Relaxed structures from a DFT study of Ti(OiPr)4 adsorbed on amorphous HfO2 with 6.7 OH per nm²

They can include metastable forms and reference structures, such as a clean host or a free molecule. Learned potentials proposed many of the starting structures, and made any amorphous part.

A slab (C12H56Hf56O130Ti), relaxed in r2SCAN+rVV10 with the first 98 atoms held:
255
Lattice="15.2472 0 0 -0.319 15.6743 0 0 0 37" pbc="T T F"
H 7.604 2.005 5
H -0.179 9.842 5
O 8.225 2.324 5.655
O 0.442 10.161 5.655
H 1.45 0.731 6.021
H 4.524 0.803 6.006
H 8.914 8.568 6.021
H 11.988 8.641 6.006
O 8.821 7.727 6.479
O 1.038 15.564 6.479
O 3.826 1.022 6.627
O 11.291 8.86 6.627
H 10.919 1.131 6.691
H 3.136 8.968 6.691
O 7.547 5.319 6.869
O -0.236 13.156 6.869
O 5.129 7.232 7.066
O 12.593 15.069 7.066
Hf 7.816 3.453 7.209
H 10.625 4.383 7.22
Hf 0.033 11.29 7.209
H 2.842 12.22 7.22
O 5.897 3.012 7.3
O 10.089 3.586 7.311
O 13.361 10.85 7.3
O 2.306 11.423 7.311
O 10.721 0.922 7.61
Hf 7.031 7.106 7.559
O 2.938 8.759 7.61
Hf 14.495 14.944 7.559
O 2.511 3.734 7.75
O 9.975 11.571 7.75
O 11.856 6.194 7.916
Hf 10.344 7.409 7.914
O 4.073 14.031 7.916
Hf 2.561 15.247 7.914
Hf 4.123 2.649 7.981
H 1.353 7.215 7.958
Hf 11.587 10.486 7.981
H 8.817 15.052 7.958
O 14.827 1.235 8.287
O 7.044 9.072 8.287
O 0.89 6.638 8.578
O 8.354 14.475 8.578
O 14.596 4.25 8.751
Hf 4.214 7.455 8.782
O 6.813 12.088 8.751
Hf 11.678 15.292 8.782
O 8.764 6.704 8.932
O 0.981 14.541 8.932
Hf 10.463 2.474 9.042
Hf 2.68 10.312 9.042
O 3.262 1.059 9.13
O 8.433 2.797 9.117
Hf 1.417 4.688 9.109
O 10.726 8.896 9.13
O 0.65 10.634 9.117
Hf 8.881 12.526 9.109
Hf 13.088 5.505 9.356
O 3.423 5.713 9.389
O 6.07 6.754 9.431
Hf 5.305 13.342 9.356
O 10.887 13.55 9.389
O 13.534 14.591 9.431
O 11.571 4.074 9.567
O 3.788 11.911 9.567
O 12.37 1.489 9.836
Hf 14.381 2.308 9.78
O 4.587 9.326 9.836
Hf 6.598 10.145 9.78
O 4.514 3.097 9.872
O 11.978 10.934 9.872
O 10.217 0.44 9.973
O 13.995 7.212 9.951
O 2.434 8.277 9.973
O 6.212 15.049 9.951
O 1.076 2.909 10.215
O 8.54 10.746 10.215
O 6.831 4.718 10.661
Hf 7.788 6.702 10.7
Hf 0.68 7.495 10.69
O 14.295 12.555 10.661
Hf 0.005 14.54 10.7
Hf 8.144 15.332 10.69
Hf 4.758 4.939 10.828
Hf 12.222 12.776 10.828
Hf 2.804 2.056 10.92
Hf 10.268 9.893 10.92
O 0.854 5.526 10.956
O 8.318 13.363 10.956
O 11.955 6.266 11.061
O 4.172 14.104 11.061
O 10.081 2.694 11.168
Hf 8.046 3.218 11.179
O 13.575 4.257 11.203
O 2.298 10.531 11.168
Hf 0.263 11.055 11.179
O 5.792 12.095 11.203
O 1.738 0.351 11.338
O 14.602 0.895 11.265
O 7.278 1.351 11.325
O 9.2 8.185 11.332
O 6.809 8.725 11.265
O 14.744 9.187 11.328
O 3.05 4.08 11.599
Hf 11.337 4.375 11.642
O 9.185 5.191 11.564
O 10.504 11.923 11.58
Hf 3.526 12.23 11.633
O 1.409 13.027 11.55
Hf 3.595 8.729 11.743
Hf 5.353 15.652 11.749
Hf 11.343 0.872 11.773
O 4.588 6.863 11.791
Hf 13.143 7.797 11.771
O 12.056 14.717 11.787
O 4.197 1.236 12.158
O 11.69 9.091 12.155
O 9.618 0.036 12.492
O 12.134 2.604 12.498
O 1.854 7.915 12.468
O 4.348 10.465 12.496
Hf 14.961 4.735 12.603
O 14.569 6.744 12.594
Hf 7.175 12.564 12.606
O 6.737 14.553 12.569
O 7.345 6.662 12.728
O 14.813 14.504 12.726
O 5.158 4.563 12.919
O 12.622 12.394 12.897
Hf 0.569 0.94 12.989
Hf 8.038 8.769 12.987
O 2.181 2.283 13.24
O 9.649 10.114 13.216
O 0.101 11.42 13.249
O 14.928 2.775 13.281
O 7.903 3.543 13.268
O 7.144 10.601 13.258
O 10.688 4.757 13.537
O 2.916 12.652 13.53
Hf 3.085 4.217 13.584
Hf 10.537 12.064 13.56
Hf 8.749 5.513 13.747
Hf 5.475 6.686 13.749
Hf 12.932 14.544 13.738
O 1.393 5.276 13.807
O 4.039 8.376 13.832
O 8.842 13.106 13.811
Hf 0.952 13.35 13.755
O 11.803 0.546 13.889
H 15.011 7.165 13.912
H 7.171 14.947 13.852
O 5.932 1.388 13.968
O 13.385 4.536 13.995
O 13.417 9.259 14.015
O 9.452 7.591 14.056
Hf 5.35 10.149 14.145
O 5.638 12.333 14.109
O 1.658 15.427 14.07
Hf 3.655 1.023 14.157
Hf 13.13 2.324 14.159
Hf 11.138 8.876 14.151
O 12.26 7.108 14.258
O 4.46 14.923 14.311
O 14.25 0.593 14.391
Hf 6.191 3.416 14.388
Hf 2.2 7.294 14.375
O 6.471 8.416 14.399
Hf 13.643 11.285 14.37
O 11.21 13.787 14.544
Hf 9.621 15.128 14.485
O 3.741 5.946 14.624
O 4.117 3.03 14.823
O 0.133 7.42 14.834
O 11.561 10.883 14.816
O 7.51 15.174 14.791
O 6.826 5.36 14.857
O 14.271 13.226 14.86
Hf 11.902 5.304 15.058
Hf 4.093 13.103 15.09
H 9.24 2.04 15.156
O 9.667 1.277 15.56
Hf 6.247 0.325 15.733
O 9.808 5.373 15.684
O 4.201 10.941 15.709
O 1.981 13.148 15.708
O 12.193 3.225 15.792
Hf 13.746 8.191 15.793
O 2.326 8.527 15.948
H 3.475 10.348 15.988
O 4.199 0.88 16.242
O 6.701 2.392 16.153
O 11.672 8.705 16.236
O 14.115 10.318 16.176
H 10.052 12.79 16.227
H 9.445 5.88 16.416
H 11.715 2.674 16.462
H 1.553 8.597 16.528
H 1.59 13.613 16.452
H 4.153 1.775 16.599
O 13.032 6.265 16.584
H 11.608 9.591 16.611
O 5.182 14.088 16.633
O 9.668 14.756 16.617
H 7.357 2.559 16.886
H 7.709 12.979 16.907
H 14.597 10.498 16.987
H 13.917 1.252 17.086
H 7.696 4.899 17.145
C 9.813 13.412 17.094
O 7.527 0.187 17.4
H 13.335 5.95 17.437
H 12.722 15.416 17.363
O 14.878 8.285 17.474
H 11.92 13.454 17.512
H 7.356 14.918 17.537
Ti 9.549 0.903 17.605
H 5.278 13.928 17.574
C 8.505 12.872 17.651
O 11.273 1.601 17.751
C 13.461 0.62 17.852
O 8.645 2.534 17.896
H 9.985 4.078 17.86
H 8.607 11.807 17.872
H -0.074 7.517 17.966
C 10.985 13.291 18.05
C 7.984 4.816 18.194
H 13.268 3.314 18.262
C 9.081 3.785 18.413
H 14.253 0.294 18.531
H 8.309 5.8 18.547
H 11.018 12.289 18.485
C 12.384 1.385 18.608
H 8.222 13.37 18.581
H 7.097 4.536 18.767
H 10.904 14.022 18.855
C 12.92 2.718 19.111
O 9.518 0.153 19.267
H 12.033 0.785 19.46
H 12.154 3.28 19.643
H 13.764 2.556 19.785
H 7.568 14.723 19.805
C 9.423 3.678 19.89
H 10.075 2.825 20.078
H 9.927 4.589 20.224
H 7.448 1.432 20.281
C 8.35 15.336 20.28
H 8.517 3.554 20.484
H 9.597 13.616 20.71
C 7.966 0.798 21
C 9.15 14.462 21.233
H 8.685 1.405 21.553
H 7.238 0.395 21.707
H 9.952 15.049 21.686
H 8.51 14.078 22.029

A slab (C12H56Hf56O130Ti), relaxed in r2SCAN+rVV10 with the first 98 atoms held:
255
Lattice="15.2472 0 0 -0.319 15.6743 0 0 0 37" pbc="T T F"
H 7.604 2.005 5
H -0.179 9.842 5
O 8.225 2.324 5.655
O 0.442 10.161 5.655
H 1.45 0.731 6.021
H 4.524 0.803 6.006
H 8.914 8.568 6.021
H 11.988 8.641 6.006
O 8.821 7.727 6.479
O 1.038 15.564 6.479
O 3.826 1.022 6.627
O 11.291 8.86 6.627
H 10.919 1.131 6.691
H 3.136 8.968 6.691
O 7.547 5.319 6.869
O -0.236 13.156 6.869
O 5.129 7.232 7.066
O 12.593 15.069 7.066
Hf 7.816 3.453 7.209
H 10.625 4.383 7.22
Hf 0.033 11.29 7.209
H 2.842 12.22 7.22
O 5.897 3.012 7.3
O 10.089 3.586 7.311
O 13.361 10.85 7.3
O 2.306 11.423 7.311
O 10.721 0.922 7.61
Hf 7.031 7.106 7.559
O 2.938 8.759 7.61
Hf 14.495 14.944 7.559
O 2.511 3.734 7.75
O 9.975 11.571 7.75
O 11.856 6.194 7.916
Hf 10.344 7.409 7.914
O 4.073 14.031 7.916
Hf 2.561 15.247 7.914
Hf 4.123 2.649 7.981
H 1.353 7.215 7.958
Hf 11.587 10.486 7.981
H 8.817 15.052 7.958
O 14.827 1.235 8.287
O 7.044 9.072 8.287
O 0.89 6.638 8.578
O 8.354 14.475 8.578
O 14.596 4.25 8.751
Hf 4.214 7.455 8.782
O 6.813 12.088 8.751
Hf 11.678 15.292 8.782
O 8.764 6.704 8.932
O 0.981 14.541 8.932
Hf 10.463 2.474 9.042
Hf 2.68 10.312 9.042
O 3.262 1.059 9.13
O 8.433 2.797 9.117
Hf 1.417 4.688 9.109
O 10.726 8.896 9.13
O 0.65 10.634 9.117
Hf 8.881 12.526 9.109
Hf 13.088 5.505 9.356
O 3.423 5.713 9.389
O 6.07 6.754 9.431
Hf 5.305 13.342 9.356
O 10.887 13.55 9.389
O 13.534 14.591 9.431
O 11.571 4.074 9.567
O 3.788 11.911 9.567
O 12.37 1.489 9.836
Hf 14.381 2.308 9.78
O 4.587 9.326 9.836
Hf 6.598 10.145 9.78
O 4.514 3.097 9.872
O 11.978 10.934 9.872
O 10.217 0.44 9.973
O 13.995 7.212 9.951
O 2.434 8.277 9.973
O 6.212 15.049 9.951
O 1.076 2.909 10.215
O 8.54 10.746 10.215
O 6.831 4.718 10.661
Hf 7.788 6.702 10.7
Hf 0.68 7.495 10.69
O 14.295 12.555 10.661
Hf 0.005 14.54 10.7
Hf 8.144 15.332 10.69
Hf 4.758 4.939 10.828
Hf 12.222 12.776 10.828
Hf 2.804 2.056 10.92
Hf 10.268 9.893 10.92
O 0.854 5.526 10.956
O 8.318 13.363 10.956
O 11.955 6.266 11.061
O 4.172 14.104 11.061
O 10.081 2.694 11.168
Hf 8.046 3.218 11.179
O 13.575 4.257 11.203
O 2.298 10.531 11.168
Hf 0.263 11.055 11.179
O 5.792 12.095 11.203
O 1.738 0.35 11.338
O 14.601 0.894 11.266
O 7.28 1.35 11.326
O 9.2 8.185 11.333
O 6.81 8.726 11.264
O 14.743 9.186 11.328
O 1.41 13.026 11.55
O 3.049 4.08 11.598
Hf 11.33 4.378 11.642
O 9.188 5.191 11.561
O 10.505 11.922 11.581
Hf 3.525 12.23 11.634
Hf 3.592 8.73 11.743
Hf 11.349 0.871 11.768
O 4.586 6.866 11.79
Hf 13.143 7.8 11.768
O 12.06 14.711 11.786
Hf 5.352 15.651 11.752
O 4.198 1.238 12.158
O 11.687 9.087 12.156
O 9.626 0.029 12.487
O 12.131 2.605 12.5
O 1.85 7.915 12.468
O 4.349 10.465 12.495
Hf 14.958 4.735 12.605
O 14.56 6.741 12.598
Hf 7.175 12.563 12.606
O 6.74 14.556 12.574
O 7.342 6.663 12.726
O 14.818 14.502 12.727
O 5.155 4.569 12.917
O 12.626 12.387 12.896
Hf 0.574 0.939 12.99
Hf 8.037 8.769 12.987
O 2.183 2.284 13.243
O 9.649 10.112 13.22
O 0.106 11.415 13.248
O 14.928 2.774 13.278
O 7.899 3.55 13.263
O 7.145 10.602 13.256
O 10.683 4.754 13.542
O 2.922 12.654 13.53
Hf 3.085 4.218 13.584
Hf 10.542 12.057 13.562
Hf 8.742 5.513 13.749
Hf 5.472 6.689 13.749
Hf 12.939 14.535 13.737
O 1.391 5.276 13.805
O 4.035 8.378 13.833
O 8.847 13.105 13.804
Hf 0.96 13.349 13.756
H 7.185 14.967 13.839
O 11.813 0.534 13.878
H 15.007 7.161 13.918
O 5.93 1.393 13.968
O 13.385 4.527 14.016
O 13.414 9.247 14.015
O 9.449 7.589 14.058
Hf 5.35 10.151 14.145
O 5.641 12.334 14.11
O 1.659 15.429 14.073
Hf 3.663 1.026 14.159
Hf 13.133 2.321 14.155
Hf 11.137 8.871 14.154
O 12.251 7.098 14.275
O 4.45 14.928 14.3
O 14.255 0.59 14.392
Hf 6.194 3.424 14.387
Hf 2.197 7.293 14.376
O 6.469 8.418 14.397
Hf 13.648 11.276 14.369
Hf 9.636 15.113 14.469
O 3.738 5.947 14.624
O 11.219 13.773 14.551
O 4.121 3.036 14.828
O 0.129 7.413 14.839
O 11.567 10.875 14.816
O 7.533 15.201 14.778
O 6.822 5.369 14.855
O 14.276 13.218 14.859
Hf 11.891 5.294 15.068
Hf 4.102 13.111 15.097
H 9.302 2.03 15.239
O 9.731 1.238 15.578
Hf 6.273 0.321 15.726
O 9.78 5.368 15.69
O 4.21 10.947 15.713
O 1.99 13.149 15.707
O 12.178 3.201 15.796
Hf 13.738 8.18 15.797
O 2.322 8.521 15.953
H 3.483 10.36 15.999
O 6.736 2.421 16.147
O 4.232 0.891 16.244
O 11.668 8.706 16.24
O 14.118 10.306 16.175
H 9.92 12.698 16.229
H 11.668 2.618 16.4
H 9.406 5.899 16.398
H 1.548 8.591 16.532
H 1.601 13.606 16.458
H 4.181 1.794 16.58
O 13.017 6.258 16.595
H 11.607 9.595 16.61
O 5.205 14.104 16.612
O 9.633 14.684 16.595
H 13.874 0.675 16.825
H 7.468 2.577 16.799
H 7.611 12.941 16.814
H 14.602 10.486 16.984
C 9.694 13.341 17.088
H 5.772 13.783 17.318
O 7.539 0.189 17.394
H 13.287 5.962 17.465
O 14.867 8.271 17.481
Ti 9.676 0.772 17.592
C 8.343 12.902 17.625
H 11.784 13.38 17.557
O 11.451 1.286 17.699
O 8.863 2.501 17.785
C 13.703 0.473 17.884
H 7.734 4.879 17.86
H 10.335 4.751 17.958
H -0.082 7.498 17.963
H 8.402 11.875 17.992
H 13.082 15.103 17.983
C 10.84 13.183 18.067
H 7.206 0.644 18.174
H 14.65 0.61 18.413
H 12.985 2.427 18.369
H 8.015 13.557 18.433
C 12.635 1.386 18.464
H 10.867 12.164 18.46
C 7.734 4.335 18.809
C 8.933 3.4 18.877
H 11.094 3.488 18.928
H 6.799 3.773 18.866
C 10.247 4.17 18.876
H 10.733 13.876 18.902
O 9.494 0.231 19.305
H 7.751 5.056 19.628
H 10.292 4.851 19.73
H 8.881 2.824 19.815
C 12.393 1.095 19.936
H 12.086 0.057 20.071
H 6.716 15.163 20.14
H 7.235 1.252 20.277
H 11.613 1.739 20.344
H 13.313 1.261 20.501
C 9.045 0.113 20.628
C 7.533 0.287 20.695
H 8.717 13.627 20.658
H 9.517 0.918 21.212
H 10.243 14.347 21.19
C 9.158 14.453 21.219
H 7.189 0.251 21.73
H 8.834 14.379 22.258

A slab (C12H56Hf56O130Ti), relaxed in r2SCAN+rVV10 with the first 98 atoms held:
255
Lattice="15.2472 0 0 -0.319 15.6743 0 0 0 37" pbc="T T F"
H 7.604 2.005 5
H -0.179 9.842 5
O 8.225 2.324 5.655
O 0.442 10.161 5.655
H 1.45 0.731 6.021
H 4.524 0.803 6.006
H 8.914 8.568 6.021
H 11.988 8.641 6.006
O 8.821 7.727 6.479
O 1.038 15.564 6.479
O 3.826 1.022 6.627
O 11.291 8.86 6.627
H 10.919 1.131 6.691
H 3.136 8.968 6.691
O 7.547 5.319 6.869
O -0.236 13.156 6.869
O 5.129 7.232 7.066
O 12.593 15.069 7.066
Hf 7.816 3.453 7.209
H 10.625 4.383 7.22
Hf 0.033 11.29 7.209
H 2.842 12.22 7.22
O 5.897 3.012 7.3
O 10.089 3.586 7.311
O 13.361 10.85 7.3
O 2.306 11.423 7.311
O 10.721 0.922 7.61
Hf 7.031 7.106 7.559
O 2.938 8.759 7.61
Hf 14.495 14.944 7.559
O 2.511 3.734 7.75
O 9.975 11.571 7.75
O 11.856 6.194 7.916
Hf 10.344 7.409 7.914
O 4.073 14.031 7.916
Hf 2.561 15.247 7.914
Hf 4.123 2.649 7.981
H 1.353 7.215 7.958
Hf 11.587 10.486 7.981
H 8.817 15.052 7.958
O 14.827 1.235 8.287
O 7.044 9.072 8.287
O 0.89 6.638 8.578
O 8.354 14.475 8.578
O 14.596 4.25 8.751
Hf 4.214 7.455 8.782
O 6.813 12.088 8.751
Hf 11.678 15.292 8.782
O 8.764 6.704 8.932
O 0.981 14.541 8.932
Hf 10.463 2.474 9.042
Hf 2.68 10.312 9.042
O 3.262 1.059 9.13
O 8.433 2.797 9.117
Hf 1.417 4.688 9.109
O 10.726 8.896 9.13
O 0.65 10.634 9.117
Hf 8.881 12.526 9.109
Hf 13.088 5.505 9.356
O 3.423 5.713 9.389
O 6.07 6.754 9.431
Hf 5.305 13.342 9.356
O 10.887 13.55 9.389
O 13.534 14.591 9.431
O 11.571 4.074 9.567
O 3.788 11.911 9.567
O 12.37 1.489 9.836
Hf 14.381 2.308 9.78
O 4.587 9.326 9.836
Hf 6.598 10.145 9.78
O 4.514 3.097 9.872
O 11.978 10.934 9.872
O 10.217 0.44 9.973
O 13.995 7.212 9.951
O 2.434 8.277 9.973
O 6.212 15.049 9.951
O 1.076 2.909 10.215
O 8.54 10.746 10.215
O 6.831 4.718 10.661
Hf 7.788 6.702 10.7
Hf 0.68 7.495 10.69
O 14.295 12.555 10.661
Hf 0.005 14.54 10.7
Hf 8.144 15.332 10.69
Hf 4.758 4.939 10.828
Hf 12.222 12.776 10.828
Hf 2.804 2.056 10.92
Hf 10.268 9.893 10.92
O 0.854 5.526 10.956
O 8.318 13.363 10.956
O 11.955 6.266 11.061
O 4.172 14.104 11.061
O 10.081 2.694 11.168
Hf 8.046 3.218 11.179
O 13.575 4.257 11.203
O 2.298 10.531 11.168
Hf 0.263 11.055 11.179
O 5.792 12.095 11.203
O 1.728 0.348 11.337
O 14.586 0.896 11.265
O 7.276 1.345 11.324
O 9.199 8.185 11.331
O 6.806 8.724 11.269
O 14.745 9.179 11.333
O 1.379 13.027 11.543
O 3.049 4.077 11.585
Hf 11.326 4.38 11.631
O 9.184 5.202 11.552
O 10.51 11.918 11.591
Hf 3.549 12.198 11.639
Hf 11.368 0.887 11.745
O 4.58 6.848 11.819
Hf 13.148 7.801 11.766
Hf 3.654 8.721 11.763
O 12.039 14.702 11.794
Hf 5.356 15.635 11.771
O 4.212 1.244 12.159
O 11.685 9.079 12.156
O 9.618 0.078 12.469
O 12.146 2.613 12.482
O 1.878 7.936 12.475
O 4.353 10.468 12.542
Hf 14.948 4.726 12.616
O 14.55 6.733 12.61
Hf 7.162 12.559 12.609
O 6.753 14.556 12.612
O 14.783 14.505 12.725
O 7.323 6.682 12.753
O 5.159 4.552 12.94
O 12.608 12.407 12.916
Hf 0.555 0.935 12.986
Hf 8.047 8.765 12.975
O 2.169 2.268 13.215
O 7.918 3.519 13.223
O 9.651 10.111 13.207
O 7.132 10.582 13.245
O 0.093 11.408 13.246
O 14.917 2.765 13.272
O 10.696 4.752 13.525
O 2.888 12.696 13.493
Hf 3.063 4.196 13.563
Hf 10.543 12.052 13.574
Hf 8.742 5.491 13.732
Hf 0.932 13.352 13.733
O 11.795 0.542 13.843
O 1.36 5.252 13.791
O 8.844 13.108 13.783
Hf 12.921 14.527 13.757
Hf 5.489 6.642 13.912
H 14.991 7.117 13.931
O 4.136 8.373 13.877
H 7.203 14.951 13.936
O 5.957 1.351 13.987
O 9.458 7.591 14.044
O 13.42 9.223 14.015
Hf 13.118 2.315 14.148
O 13.402 4.497 14.089
O 5.617 12.34 14.112
O 1.636 15.429 14.069
Hf 3.648 1.007 14.152
Hf 11.137 8.854 14.152
Hf 6.207 3.363 14.325
O 12.242 7.082 14.293
Hf 2.174 7.3 14.345
Hf 5.385 10.171 14.253
O 4.437 14.919 14.295
O 14.233 0.582 14.401
Hf 13.647 11.264 14.372
Hf 9.64 15.122 14.373
O 3.659 5.923 14.555
O 6.587 8.377 14.57
O 11.181 13.779 14.626
O 4.107 3.01 14.802
O 6.91 5.269 14.835
O 11.582 10.859 14.802
O 0.121 7.369 14.853
O 14.252 13.21 14.859
O 7.571 15.194 14.862
Hf 11.86 5.278 15.077
Hf 4.034 13.098 15.073
H 8.949 10.881 15.382
O 3.962 10.982 15.588
O 11.98 3.119 15.722
O 9.768 5.411 15.676
O 1.931 13.166 15.69
Hf 6.233 0.29 15.791
Hf 13.731 8.16 15.796
H 3.216 10.369 15.762
O 2.271 8.635 15.853
H 6.998 12.233 15.95
O 10.072 0.663 15.962
H 11.255 2.533 16.011
O 4.182 0.869 16.239
O 6.644 2.415 16.151
O 11.672 8.715 16.247
O 6.606 10.251 16.173
O 14.12 10.289 16.172
H 4.832 5.014 16.349
H 9.407 6.083 16.269
O 5.436 6.954 16.255
H 1.495 8.689 16.433
C 8.797 11.194 16.414
H 1.533 13.662 16.41
H 9.296 0.72 16.54
H 4.138 1.768 16.585
O 12.992 6.244 16.612
H 11.631 9.625 16.567
C 7.313 11.421 16.612
H 9.371 12.106 16.602
O 5.151 14.066 16.612
Ti 6.64 8.371 16.716
H 7.126 2.604 16.959
H 14.603 10.474 16.981
C 5.029 5.826 17.055
H 2.948 6.405 17.085
H 9.17 10.402 17.063
O 8.269 7.761 17.263
H 7.051 5.212 17.432
O 7.331 0.376 17.499
H 13.306 5.94 17.465
O 14.876 8.254 17.474
H 5.388 13.839 17.512
C 3.734 6.119 17.783
H -0.047 7.475 17.932
C 6.129 5.365 17.993
H 10.605 6.592 18.042
C 6.969 11.799 18.039
H 7.297 15.284 17.999
H 4.02 10.454 18.083
H 5.887 11.856 18.175
H 3.414 5.231 18.335
H 9.244 5.466 18.283
O 5.971 8.685 18.347
H 7.416 12.769 18.275
H 5.836 4.419 18.456
H 3.866 6.937 18.487
H 10.316 9.052 18.489
C 9.716 6.381 18.642
C 8.766 7.564 18.6
H 3.273 8.94 18.571
H 7.362 11.072 18.749
H 6.301 6.09 18.79
C 3.893 9.766 18.921
C 9.455 8.813 19.115
H 8.772 9.662 19.132
H 7.898 7.355 19.235
C 5.245 9.275 19.41
H 10.034 6.213 19.673
H 3.368 10.283 19.727
H 5.826 10.14 19.75
H 9.807 8.642 20.134
H 4.564 7.423 20.325
C 5.151 8.306 20.579
H 6.146 7.982 20.888
H 4.674 8.801 21.427

The free adsorbate (C12H28O4Ti), relaxed in r2SCAN+rVV10:
45
C12H28O4Ti
Ti -0.276 -0.006 -0.784
C 3.82 -0.19 -0.621
C 2.569 0.076 0.198
C 2.747 1.238 1.161
O 1.494 0.352 -0.681
H 3.659 -1.024 -1.305
H 4.075 0.694 -1.208
H 4.662 -0.432 0.03
H 2.315 -0.826 0.775
H 2.992 2.148 0.609
H 1.827 1.411 1.722
H 3.553 1.033 1.869
C -2.723 3.29 -0.489
C -1.343 2.896 -0.988
C -0.232 3.481 -0.134
O -1.253 1.487 -1.019
H -3.496 2.827 -1.103
H -2.856 2.959 0.543
H -2.849 4.373 -0.525
H -1.224 3.251 -2.021
H 0.743 3.157 -0.5
H -0.267 4.573 -0.147
H -0.341 3.145 0.901
C -2.304 0.184 2.186
C -1.448 -1.04 1.914
C -0.523 -1.369 3.074
O -0.669 -0.844 0.755
H -2.945 0.023 3.055
H -1.665 1.049 2.38
H -2.933 0.41 1.324
H -2.104 -1.902 1.724
H 0.14 -0.524 3.273
H 0.088 -2.241 2.839
H -1.098 -1.58 3.978
C -1.325 -3.385 -1.677
C -0.37 -2.498 -2.46
C 1.086 -2.843 -2.186
O -0.623 -1.141 -2.157
H -1.187 -4.435 -1.943
H -2.358 -3.105 -1.884
H -1.142 -3.269 -0.606
H -0.567 -2.621 -3.534
H 1.307 -3.868 -2.489
H 1.745 -2.166 -2.731
H 1.3 -2.747 -1.117
